Relaxed surfaces of Bi3Al5O12 (Ia-3d)

Miller indices refer to the conventional cell with roughly a = 12.4 Å. A slab's termination, or an adsorbate's site, needn't be the most stable one. Unless it was free, the lattice is the bulk crystal's, which may come from another functional.

A (110) slab (20 Al, 12 Bi and 48 O atoms), relaxed in RPBE with the first 36 atoms held:
80
Lattice="10.815 0 0 -3.605 10.1965 0 0 0 23.2904" pbc="T T F"
O 0.827 2.721 9.942
O 0.975 7.475 9.942
O 6.723 3.593 10.047
O 5.895 6.603 10.047
Al 4.506 0.637 10.541
Bi 4.506 4.461 10.541
Bi 8.111 5.736 10.541
Al -2.704 9.559 10.541
O 3.437 2.093 10.645
O -1.635 8.104 10.645
O 8.845 1.911 10.75
O 3.773 8.285 10.75
O 6.235 0.988 10.942
O 6.383 9.208 10.942
O 2.29 4.455 11.54
O -0.487 5.741 11.54
Al 1.802 2.549 11.645
Al 7.21 2.549 11.645
Al 0 7.647 11.645
Al 5.407 7.647 11.645
O 1.315 0.643 11.75
O 0.487 9.554 11.75
O 8.185 4.11 12.348
O 4.432 6.086 12.348
O 5.575 3.187 12.541
O 7.042 7.009 12.541
O 0.168 3.006 12.646
O 1.635 7.191 12.646
Bi 9.914 0.637 12.749
Al -0.901 4.461 12.749
Al 2.704 5.736 12.749
Bi 2.704 9.559 12.749
O 7.697 1.505 13.244
O 4.92 8.691 13.244
O 2.778 2.377 13.348
O -0.975 7.819 13.348
O 1.633 3.859 7.418
O 6.88 2.025 7.531
O -0.95 6.196 7.522
O 5.983 8.125 7.588
Al 8.615 5.048 7.651
O 6.82 5.134 7.702
O 2.425 8.573 7.991
O 9.551 0.909 8.236
Bi 0.227 8.53 8.178
Al 6.72 9.55 8.188
Bi 2.712 2.205 8.289
Al 6.229 3.427 8.304
O 4.472 3.484 8.309
Al 5.469 6.628 8.333
O 9.416 3.767 8.568
O 3.744 6.236 8.683
O 4.376 0.294 8.836
Bi 7.235 0.388 8.794
O -2.503 9.855 8.773
Bi 0.661 4.91 8.922
Al 9.929 2.237 9.414
Al 2.819 7.571 9.445
Al 4.622 2.473 13.846
Al 8.126 7.335 13.876
Bi -1.141 10.008 14.368
O -0.701 4.756 14.517
O 2.573 5.392 14.455
Bi 5.432 5.487 14.496
O 5.546 1.138 14.607
O 7.614 8.865 14.722
Al 7.272 1.53 14.957
Bi 0.91 7.303 15.002
Al 4.427 8.525 14.986
O 2.67 8.583 14.982
Bi 2.03 3.431 15.112
Al 8.522 4.452 15.103
O 7.749 6.008 15.054
O 4.228 3.475 15.3
O 8.622 0.036 15.588
Al 6.813 10.146 15.64
O 7.785 3.027 15.702
O 0.853 1.098 15.768
O 5.077 7.123 15.76
O -0.169 8.957 15.872

A (100) slab (40 Al, 24 Bi and 96 O atoms), relaxed in r2SCAN with the first 68 atoms held:
160
Lattice="12.2686 0 0 0 12.2686 0 0 0 26.7286" pbc="T T F"
O 10.468 0.42 11.262
O 1.801 5.714 11.262
O 7.935 6.555 11.262
O 4.333 11.848 11.262
O 0.569 1.801 11.41
O 11.7 4.333 11.41
O 5.565 7.935 11.41
O 6.703 10.468 11.41
Al 0 0 11.831
Al 6.134 0 11.831
Bi 3.067 1.534 11.831
Al 9.201 1.534 11.831
Al 3.067 4.601 11.831
Bi 9.201 4.601 11.831
Al 0 6.134 11.831
Al 6.134 6.134 11.831
Bi 3.067 7.668 11.831
Al 9.201 7.668 11.831
Al 3.067 10.735 11.831
Bi 9.201 10.735 11.831
O 5.565 1.801 12.251
O 6.703 4.333 12.251
O 0.569 7.935 12.251
O 11.7 10.468 12.251
O 7.935 0.42 12.4
O 4.333 5.714 12.4
O 10.468 6.555 12.4
O 1.801 11.848 12.4
O 9.77 2.647 13.097
O 2.498 3.488 13.097
O 8.633 8.781 13.097
O 3.636 9.622 13.097
Bi 0 3.067 13.364
Al 6.134 3.067 13.364
Al 0 9.201 13.364
Bi 6.134 9.201 13.364
O 11.848 0.569 13.632
O 0.42 5.565 13.632
O 6.555 6.703 13.632
O 5.714 11.7 13.632
O 3.488 1.266 14.329
O 8.781 4.868 14.329
O 2.647 7.4 14.329
O 9.622 11.002 14.329
O 7.4 2.498 14.477
O 4.868 3.636 14.477
O 11.002 8.633 14.477
O 1.266 9.77 14.477
Bi 1.534 0 14.898
Al 4.601 0 14.898
Bi 7.668 0 14.898
Al 10.735 0 14.898
Al 3.067 3.067 14.898
Al 9.201 3.067 14.898
Al 1.534 6.134 14.898
Bi 4.601 6.134 14.898
Al 7.668 6.134 14.898
Bi 10.735 6.134 14.898
Al 3.067 9.201 14.898
Al 9.201 9.201 14.898
O 1.266 2.498 15.318
O 11.002 3.636 15.318
O 4.868 8.633 15.318
O 7.4 9.77 15.318
O 9.622 1.266 15.467
O 2.647 4.868 15.467
O 8.781 7.4 15.467
O 3.488 11.002 15.467
Bi 12.186 3.188 7.32
O 6.603 11.914 7.427
O 5.659 6.427 7.468
Al 1.065 10.04 7.547
O 0.414 1.07 7.663
O 11.857 5.395 7.676
O 11.679 10.283 7.782
O 2.243 11.226 7.879
O 1.861 8.592 7.984
O 9.858 7.646 8.246
O 8.912 1.334 8.335
O 3.369 4.754 8.301
O 4.775 2.333 8.438
O 7.56 3.788 8.427
Bi 7.442 6.114 8.509
Bi 4.895 12.266 8.533
Al 7.791 0.003 8.619
Bi 10.852 12.227 8.647
Al 4.583 5.982 8.717
Al 1.515 0.261 8.793
Bi 1.529 6.007 8.79
Al 10.697 6.204 8.775
O 11.008 2.709 9.035
Al 3.221 3.056 8.985
Al 9.124 3.084 8.976
O 1.212 3.592 9.043
Al 3.259 9.007 9.037
Al 9.03 8.999 8.986
O 8.92 10.835 9.001
O 4.808 9.772 9.171
O 7.392 8.529 9.259
O 2.602 1.404 9.443
O 9.691 4.892 9.37
O 3.554 7.269 9.432
O 6.599 0.457 9.956
Bi 6.189 3.057 10.002
O 5.78 5.526 9.986
O 0.405 11.787 10.023
O 11.908 6.769 10.053
Al 6.107 9.199 10.215
Al 12.252 3.07 10.304
Bi 12.203 9.114 10.359
O 8.666 2.659 10.643
O 3.644 3.515 10.643
O 9.892 8.804 10.623
O 2.43 9.614 10.56
O 5.704 0.558 16.115
O 6.528 5.567 16.063
O 0.378 6.645 16.104
O 11.848 11.725 16.093
Bi 6.074 3.107 16.402
Al 6.141 9.183 16.417
Al 12.259 3.037 16.544
O 2.461 8.764 16.706
Bi 0.133 9.19 16.718
O 9.746 9.612 16.698
O 8.71 3.486 16.778
O 3.831 2.686 16.87
O 4.272 6.388 17.393
O 7.985 11.939 17.367
O 0.668 4.352 17.53
O 11.693 1.734 17.575
O 5.854 10.436 17.628
Al 6.217 0.01 17.75
Al 6.198 6.096 17.744
O 6.387 7.934 17.665
Al 0.021 6.088 17.828
Al 11.923 12.252 17.814
Bi 9.164 1.636 18.026
Bi 2.849 4.627 17.968
O 10.494 5.432 17.969
Al 3.104 7.676 17.957
Al 9.139 10.714 17.962
Bi 9.395 7.724 18.053
Bi 2.944 11.083 18.132
Al 8.899 4.622 18.225
O 0.757 10.889 18.193
O 2.317 0.843 18.263
O 6.804 1.689 18.265
O 5.809 4.472 18.322
O 11.649 7.76 18.255
O 7.876 6.029 18.396
O 1.797 6.527 18.412
Al 3.875 1.665 18.517
O 10.38 11.802 18.52
O 4.755 0.13 18.716
O 8.348 9.58 19.046
O 3.967 8.66 19.12
Al 6.374 3.117 19.306
O 8.179 3.5 19.447
Bi 6.032 9.209 19.376
O 4.703 2.647 19.708

A (110) slab (40 Al, 24 Bi and 96 O atoms), relaxed in r2SCAN with the first 88 atoms held:
160
Lattice="10.6249 0 0 -3.5416 10.0173 0 0 0 31.8104" pbc="T T F"
O 7.243 3.942 11.463
O 5.153 6.075 11.463
Al 0 0 11.568
Al 5.312 0 11.568
Al -1.771 5.009 11.568
Al 3.542 5.009 11.568
O 1.931 3.942 11.673
O -0.16 6.075 11.673
O 6.438 1.41 12.267
O 5.958 8.607 12.267
O 9.499 1.311 12.439
O 2.896 8.707 12.439
O 4.496 3.637 12.544
O 7.9 6.38 12.544
Bi 2.656 1.878 12.652
Al 6.198 3.13 12.652
Al 6.198 6.887 12.652
Bi -0.885 8.139 12.652
O 4.187 0.099 13.138
O -2.416 9.918 13.138
O -1.302 4.162 13.243
O 3.073 5.855 13.243
Bi 7.969 0 13.736
Al -0.885 2.504 13.736
Bi 0.885 5.009 13.736
Al 2.656 7.513 13.736
O 0.817 2.664 14.229
O 0.954 7.353 14.229
O 6.615 3.532 14.334
O 5.781 6.485 14.334
Al 4.427 0.626 14.821
Bi 4.427 4.383 14.821
Bi 7.969 5.635 14.821
Al -2.656 9.391 14.821
O 3.382 2.062 14.929
O -1.611 7.955 14.929
O 8.694 1.88 15.034
O 3.702 8.137 15.034
O 6.129 0.973 15.206
O 6.267 9.044 15.206
O 2.239 4.379 15.8
O -0.469 5.639 15.8
Al 1.771 2.504 15.905
Al 7.083 2.504 15.905
Al 0 7.513 15.905
Al 5.312 7.513 15.905
O 1.302 0.63 16.01
O 0.469 9.387 16.01
O 8.037 4.035 16.605
O 4.358 5.982 16.605
O 5.472 3.129 16.776
O 6.923 6.889 16.776
O 0.16 2.947 16.881
O 1.611 7.071 16.881
Bi 9.74 0.626 16.99
Al -0.885 4.383 16.99
Al 2.656 5.635 16.99
Bi 2.656 9.391 16.99
O 7.552 1.476 17.476
O 4.844 8.541 17.476
O 2.725 2.345 17.581
O -0.954 7.673 17.581
Bi 2.656 0 18.074
Al 4.427 2.504 18.074
Bi 6.198 5.009 18.074
Al -2.656 7.513 18.074
O 4.844 0.846 18.567
O -3.073 9.171 18.567
O -0.645 4.91 18.672
O 2.416 5.108 18.672
Al 7.969 1.878 19.158
Bi 0.885 3.13 19.158
Bi 0.885 6.887 19.158
Al 4.427 8.139 19.158
O 9.671 1.371 19.267
O 2.725 8.646 19.267
O 4.667 3.698 19.372
O 7.729 6.319 19.372
O 7.729 3.599 19.543
O 4.667 6.418 19.543
O 1.611 1.067 20.138
O 0.16 8.951 20.138
Al 0 0 20.243
Al 5.312 0 20.243
Al -1.771 5.009 20.243
Al 3.542 5.009 20.243
O 6.923 1.067 20.348
O 5.472 8.951 20.348
O 7.535 4.698 7.511
O 4.561 6.21 7.564
O 1.456 9.104 7.636
O 4.395 9.19 7.607
Al 5.257 7.738 7.667
O 0.926 0.71 7.782
Al 1.969 2.008 8.027
O 3.639 2.036 8.017
Bi -1.14 4.542 8.225
O -1.362 7.791 8.232
Al 2.9 9.675 8.266
Bi 2.637 5.29 8.399
O 9.211 2.232 8.465
O 1.31 3.401 8.783
O 6.479 7.575 8.837
Bi -0.244 9.391 8.831
O 0.699 6.112 8.914
Al -0.319 0.969 8.969
Bi 6.251 4.992 9.097
O 6.148 2.639 9.154
Al 4.451 2.454 9.528
Al -2.518 7.548 9.488
O 3.865 4.1 9.907
O 8.323 5.832 9.929
O 2.938 9.944 9.988
O 5.923 9.943 10.089
Bi 7.877 2.008 10.373
O 0.784 1.47 10.524
Al 0.788 3.244 10.491
O -0.844 3.831 10.501
O 2.702 6.325 10.494
Al 0.964 6.764 10.488
Bi 4.494 8.167 10.604
O 4.127 1.263 10.783
O 0.764 8.514 10.77
O -2.33 8.722 10.798
O 2.535 3.505 21.04
O -0.559 3.714 21.012
O 2.356 6.272 21.028
Bi 6.265 3.159 21.206
O 4.472 1.316 21.316
Al 2.735 1.755 21.323
O -0.986 6.479 21.286
Al -0.983 8.252 21.319
O -2.615 8.84 21.309
Bi 6.106 7.017 21.438
O 7.694 4.934 21.722
O 4.709 4.935 21.823
O 10.094 0.823 21.881
O 2.095 9.108 21.904
Al -0.747 2.539 22.322
Al 2.68 7.463 22.282
O 4.377 7.648 22.656
Bi 4.48 10.001 22.714
Al -2.09 5.977 22.841
O 2.47 1.104 22.896
O 8.25 2.566 22.973
Bi 1.527 4.382 22.98
O -0.461 8.409 23.027
O 7.44 7.241 23.345
Bi 4.407 0.281 23.412
Al 4.671 4.667 23.545
O 0.409 2.782 23.578
Bi -2.911 9.55 23.585
Al 0.198 7.016 23.784
O 1.868 7.045 23.794
O -0.845 5.719 24.028
Al 7.027 2.729 24.143
O 6.332 1.201 24.246
O 3.227 4.095 24.175
O 6.166 4.182 24.204
O 5.764 9.707 24.3

A (100) slab (40 Al, 24 Bi and 96 O atoms), relaxed in r2SCAN with the first 76 atoms held:
160
Lattice="12.2686 0 0 0 12.2686 0 0 0 28.9549" pbc="T T F"
O 3.636 2.647 11.678
O 8.633 3.488 11.678
O 2.498 8.781 11.678
O 9.77 9.622 11.678
O 1.801 0.42 12.375
O 10.468 5.714 12.375
O 4.333 6.555 12.375
O 7.935 11.848 12.375
O 11.7 1.801 12.523
O 0.569 4.333 12.523
O 6.703 7.935 12.523
O 5.565 10.468 12.523
Al 0 0 12.944
Al 6.134 0 12.944
Al 3.067 1.534 12.944
Bi 9.201 1.534 12.944
Bi 3.067 4.601 12.944
Al 9.201 4.601 12.944
Al 0 6.134 12.944
Al 6.134 6.134 12.944
Al 3.067 7.668 12.944
Bi 9.201 7.668 12.944
Bi 3.067 10.735 12.944
Al 9.201 10.735 12.944
O 6.703 1.801 13.364
O 5.565 4.333 13.364
O 11.7 7.935 13.364
O 0.569 10.468 13.364
O 4.333 0.42 13.513
O 7.935 5.714 13.513
O 1.801 6.555 13.513
O 10.468 11.848 13.513
O 2.498 2.647 14.21
O 9.77 3.488 14.21
O 3.636 8.781 14.21
O 8.633 9.622 14.21
Bi 0 3.067 14.477
Al 6.134 3.067 14.477
Al 0 9.201 14.477
Bi 6.134 9.201 14.477
O 0.42 0.569 14.745
O 11.848 5.565 14.745
O 5.714 6.703 14.745
O 6.555 11.7 14.745
O 8.781 1.266 15.442
O 3.488 4.868 15.442
O 9.622 7.4 15.442
O 2.647 11.002 15.442
O 4.868 2.498 15.591
O 7.4 3.636 15.591
O 1.266 8.633 15.591
O 11.002 9.77 15.591
Al 1.534 0 16.011
Bi 4.601 0 16.011
Al 7.668 0 16.011
Bi 10.735 0 16.011
Al 3.067 3.067 16.011
Al 9.201 3.067 16.011
Bi 1.534 6.134 16.011
Al 4.601 6.134 16.011
Bi 7.668 6.134 16.011
Al 10.735 6.134 16.011
Al 3.067 9.201 16.011
Al 9.201 9.201 16.011
O 11.002 2.498 16.431
O 1.266 3.636 16.431
O 7.4 8.633 16.431
O 4.868 9.77 16.431
O 2.647 1.266 16.58
O 9.622 4.868 16.58
O 3.488 7.4 16.58
O 8.781 11.002 16.58
O 6.555 0.569 17.277
O 5.714 5.565 17.277
O 11.848 6.703 17.277
O 0.42 11.7 17.277
O 12.225 7.591 7.602
O 0.044 10.812 7.602
Al 0 9.201 8.205
Bi 0 3.067 8.38
O 11.599 0.991 8.68
O 0.669 5.143 8.68
O 6.71 6.728 8.674
O 5.559 11.675 8.674
Bi 11.171 6.545 9.064
Bi 1.098 11.858 9.064
O 3.625 1.563 9.266
O 8.643 4.572 9.266
O 2.787 7.391 9.319
O 9.482 11.012 9.319
O 10.935 8.837 9.434
O 1.334 9.566 9.434
Bi 4.925 6.495 9.689
Bi 7.343 11.908 9.689
Al 4.429 0.073 9.814
Al 10.504 0.106 9.758
Al 1.765 6.028 9.758
Al 7.84 6.061 9.814
Al 3.07 9.104 10.023
Al 9.198 9.299 10.023
O 1.164 2.558 10.141
Al 2.904 2.886 10.095
Al 9.364 3.248 10.095
O 11.105 3.576 10.141
O 9.409 1.464 10.235
O 2.859 4.67 10.235
O 8.87 7.446 10.327
O 4.846 8.596 10.307
O 7.423 9.806 10.307
O 3.399 10.957 10.327
O 0.436 6.707 10.879
O 11.832 11.696 10.879
O 5.66 0.617 11.161
O 6.609 5.517 11.161
Bi 0 9.201 11.316
Al 6.134 9.201 11.336
Al 0 3.067 11.402
Bi 6.134 3.067 11.483
Bi 0 9.201 17.467
Al 6.134 9.201 17.532
Al 0 3.067 17.68
Bi 6.134 3.067 17.653
O 8.586 2.509 17.785
O 3.682 3.625 17.785
O 9.773 8.781 17.796
O 2.496 9.622 17.796
O 10.641 0.211 18.722
O 0.674 1.848 18.673
O 11.594 4.286 18.673
O 1.628 5.923 18.722
O 7.878 6.478 18.687
O 4.391 11.924 18.687
O 5.655 7.967 18.793
O 6.614 10.436 18.793
Al 6.147 0.133 18.936
Al 0.283 0.231 18.876
Al 11.986 5.903 18.876
Al 6.122 6.001 18.936
Al 9.278 1.453 19.022
Al 2.991 4.681 19.022
Al 9.225 7.548 19.117
Bi 3.186 7.731 19.076
Bi 9.083 10.671 19.076
Al 3.044 10.855 19.117
O 7.965 0.236 19.466
O 4.303 5.898 19.466
O 5.761 1.758 19.672
O 6.507 4.376 19.672
O 10.765 6.895 19.675
O 1.503 11.508 19.675
O 8.317 8.743 20.16
O 3.952 9.66 20.16
O 9.821 2.384 20.349
O 2.447 3.75 20.349
Bi 3.33 1.961 20.533
Bi 8.939 4.173 20.533
Bi 6.134 9.201 20.52
Al 6.134 3.067 20.923
O 4.662 2.87 21.796
O 7.607 3.264 21.796
